Relaxed structures: In0.3125Ga0.6875As0.8125Sb0.1875/AlAs0.25Sb0.75 on InP(001)

Each layer is strained to the substrate's lattice, and an alloy is one quasirandom cell.

A superlattice of the two layers (Al24As26Ga15In9Sb22), relaxed in r2SCAN:
96
Lattice="8.3226 0 0 0 8.3226 0 0 0 36.1407" pbc="T T T"
In 0.055 4.153 0.688
In 0.013 8.313 0.74
In 4.106 4.197 0.833
Ga 4.128 8.277 0.874
As 6.176 8.199 2.234
As 6.283 4.284 2.26
As 2.124 8.289 2.323
As 2.032 4.179 2.403
In 6.315 2.075 3.649
Ga 2.012 2.057 3.663
Ga 6.249 6.246 3.746
Ga 2.072 6.251 3.78
As 8.317 6.253 5.149
As 0.102 2.066 5.171
Sb 4.068 2.083 5.214
As 4.166 6.238 5.171
Ga 0.032 0 6.527
Ga 0.036 4.157 6.525
Ga 4.137 4.25 6.644
Ga 4.137 8.233 6.638
As 6.284 0.07 7.885
As 6.277 4.086 7.899
As 2.053 4.187 8
As 2.041 8.295 7.986
Ga 6.313 2.068 9.334
Ga 2.017 2.072 9.361
Ga 1.999 6.248 9.369
In 6.313 6.248 9.379
As 8.317 2.087 10.777
Sb 4.175 2.007 10.893
As 0.105 6.233 10.852
Sb 4.054 6.307 10.96
In 0.029 4.166 12.409
In 0.033 8.319 12.382
Ga 4.118 0.004 12.583
In 4.143 4.145 12.637
As 6.196 8.215 13.899
As 2.111 0.012 14.016
As 2.015 4.156 14.125
As 6.312 4.278 14.06
In 6.337 2.031 15.401
Ga 2.002 2.058 15.411
Ga 2.073 6.269 15.443
Ga 6.247 6.304 15.468
As 0.02 6.297 16.846
As 4.14 6.284 16.871
As 0.113 2.036 16.951
Sb 4.071 2.062 16.96
Al 0.032 4.192 18.176
Al 4.146 4.291 18.324
Al 0.111 8.297 18.321
Al 4.041 8.218 18.431
Sb 6.298 4.168 19.819
Sb 6.275 8.313 19.841
Sb 2.037 4.196 19.867
As 2.036 8.302 19.878
Al 1.987 1.989 21.344
Al 6.352 2.081 21.43
Al 6.275 6.237 21.425
Al 2.042 6.35 21.369
As 0.028 2.064 22.878
Sb 4.148 2.069 22.874
Sb 0.014 6.253 23.022
Sb 4.144 6.255 22.957
Al 8.322 0.15 24.437
Al 0.014 4.008 24.418
Al 4.166 0.039 24.523
Al 4.149 4.125 24.503
Sb 2.056 0.072 26.071
Sb 6.269 0.075 26.076
Sb 2.056 4.086 26.069
Sb 6.266 4.091 26.07
Al 2.057 6.238 27.55
Al 6.265 6.254 27.572
Al 2.073 2.081 27.768
Al 6.244 2.07 27.784
As 4.145 2.059 29.129
Sb 4.147 6.26 29.146
As 0.01 2.069 29.159
Sb 0.013 6.252 29.179
Al 4.158 4.027 30.581
Al 8.321 4.044 30.622
Al 0.087 0.117 30.665
Al 4.065 0.135 30.661
As 2.073 0.106 32.132
Sb 6.238 0.077 32.161
Sb 2.097 4.098 32.195
Sb 6.22 4.079 32.206
Al 2.116 6.39 33.511
Al 6.179 6.26 33.661
Al 2.008 1.97 33.775
Al 6.328 2.052 33.891
Sb 0.036 6.261 35.066
Sb 4.094 6.348 35.247
As 0.036 2.048 35.252
Sb 4.137 1.968 35.364
